Relaxed surfaces of Ir4GeSi3 (Pm)

Miller indices refer to the conventional cell with roughly a = 5.6 Å, b = 3.3 Å, c = 6.3 Å, beta = 90.2°. A slab's termination, or an adsorbate's site, needn't be the most stable one. Unless it was free, the lattice is the bulk crystal's, which may come from another functional.

A (011) slab (4 Ge, 16 Ir and 12 Si atoms), relaxed in r2SCAN with the first 12 atoms held:
32
Lattice="5.5439 0 0 -0.0082 7.0935 0 0 0 25.0741" pbc="T T F"
Ir 0.024 0.289 10.9
Ir 2.751 3.926 10.948
Ir 2.747 0.809 11.178
Ir -0.001 4.39 11.197
Si 1.028 2.345 12.003
Si 1.756 5.881 11.997
Ge 4.516 0.789 13.071
Si 3.769 4.35 13.079
Ir 2.751 2.34 13.904
Ir 0.016 5.797 13.855
Ir 2.738 6.316 14.134
Ir -0.001 2.804 14.153
Ge 4.545 4.108 7.258
Si 3.783 0.542 7.497
Ir 0.065 2.023 7.95
Ir 2.799 2.568 8.149
Ir 2.725 5.624 8.076
Ir 5.49 6.136 8.286
Si 1.717 0.544 8.993
Si 1.053 4.058 8.974
Ge 4.503 2.379 10.086
Si 3.785 5.938 10.129
Si 1.045 0.749 14.959
Si 1.732 4.289 14.985
Si 3.821 2.589 16.095
Ge 4.458 6.108 16.082
Ir 2.691 0.554 16.856
Ir 0.045 4.04 16.9
Ir 5.512 1.082 17.029
Ir 2.77 4.571 17.086
Si 1.756 2.55 17.605
Si 0.996 6.114 17.585

A (001) slab (6 Ge, 24 Ir and 18 Si atoms), relaxed in r2SCAN with the first 24 atoms held:
48
Lattice="5.5439 0 0 0 6.7087 0 0 0 32.2052" pbc="T T F"
Ir 2.747 1.677 11.667
Ir 2.747 5.032 11.667
Ge 4.516 0 12.545
Ge 4.516 3.354 12.545
Si 1.028 1.677 13.41
Si 1.028 5.032 13.41
Ir 2.751 0 14.305
Ir 2.751 3.354 14.305
Ir 5.543 0 14.832
Ir 5.543 3.354 14.832
Si 3.769 1.677 15.686
Si 3.769 5.032 15.686
Si 1.756 0 16.524
Si 1.756 3.354 16.524
Ir 0.016 1.677 17.328
Ir 0.016 5.032 17.328
Ir 2.738 1.677 17.917
Ir 2.738 5.032 17.917
Ge 4.508 0 18.795
Ge 4.508 3.354 18.795
Si 1.02 1.677 19.661
Si 1.02 5.032 19.661
Ir 2.742 0 20.555
Ir 2.742 3.354 20.555
Si 1.532 5.031 7.57
Si 0.792 1.677 7.687
Ir 2.657 0.227 8.208
Ir 2.657 3.128 8.21
Ir 5.46 3.604 8.574
Ir 5.46 6.458 8.572
Si 4.142 1.676 9.3
Si 3.663 5.031 9.373
Si 1.686 3.364 10.34
Si 1.686 6.699 10.339
Ir 0.037 1.678 11.098
Ir 5.535 5.032 11.115
Ir 5.541 0 21.04
Ir 5.537 3.354 21.159
Si 3.809 1.678 21.92
Si 3.809 5.03 21.92
Si 1.766 0 22.689
Si 1.655 3.354 22.868
Ir 0.047 1.447 23.594
Ir 0.048 5.26 23.592
Ir 2.774 1.631 24.041
Ir 2.774 5.077 24.041
Ge 4.541 3.354 24.673
Ge 4.393 6.708 25.214

A (11-1) slab (4 Ge, 16 Ir and 12 Si atoms), relaxed in r2SCAN with the first 14 atoms held:
32
Lattice="6.4797 0 0 -1.7434 6.8759 0 0 0 23.8884" pbc="T T F"
Ir 4.743 5.725 9.997
Si 1.509 0.766 10.118
Si 2.357 6.717 10.11
Ir 5.632 1.72 10.269
Ge 3.864 3.424 10.467
Ir 1.482 2.843 11.304
Ir 0.617 5.84 11.511
Si 4.755 5.253 12.378
Ir 4.75 0.045 12.605
Si 2.364 1.037 12.719
Si -0.227 1.962 12.727
Ir 3.896 2.916 12.877
Ge 2.128 4.621 13.075
Ir -0.255 4.039 13.913
Si 1.558 2.767 7.4
Ir 0.008 4.485 7.46
Si 4.341 5.42 7.573
Ge 5.499 2.177 7.714
Si 1.346 6.451 7.711
Ir 0.9 0.514 7.755
Ir 3.27 1.703 8.654
Ir 2.484 4.672 8.698
Si -0.052 4.017 9.782
Ir 0.627 0.141 14.066
Si 3.012 6.401 14.973
Ir 2.991 1.241 15.093
Si 0.754 2.246 15.286
Si 4.505 3.096 15.396
Ir 2.227 4.12 15.416
Ge 0.539 5.876 15.9
Ir 4.701 5.266 16.122
Ir 5.504 1.221 16.383

A (010) slab (4 Ge, 16 Ir and 12 Si atoms), relaxed in r2SCAN with the first 16 atoms held:
32
Lattice="5.5439 0 0 -0.0082 6.2503 0 0 0 26.0603" pbc="T T F"
Ir 0.024 1.228 10.514
Ir 2.747 1.818 10.514
Si 1.028 3.561 10.514
Si 3.769 5.837 10.514
Si 1.764 0.424 12.192
Ge 4.516 2.695 12.192
Ir 2.751 4.456 12.192
Ir -0.001 4.982 12.192
Ir 0.024 1.228 13.869
Ir 2.747 1.818 13.869
Si 1.028 3.561 13.869
Si 3.769 5.837 13.869
Si 1.764 0.424 15.546
Ge 4.516 2.695 15.546
Ir 2.751 4.456 15.546
Ir -0.001 4.982 15.546
Ir 0.182 1.29 7.201
Ir 2.895 1.811 7.198
Si 1.095 3.426 7.289
Si 3.874 5.992 7.284
Ir 2.79 4.481 8.697
Ir 0.042 4.981 8.707
Si 1.776 0.478 8.792
Ge 4.525 2.666 8.816
Si 1.018 3.519 17.195
Si 3.791 5.838 17.197
Ir 0.034 1.265 17.323
Ir 2.773 1.785 17.346
Si 1.73 0.236 18.742
Ir 2.68 4.404 18.656
Ir 5.452 4.957 18.666
Ge 4.51 2.756 18.968
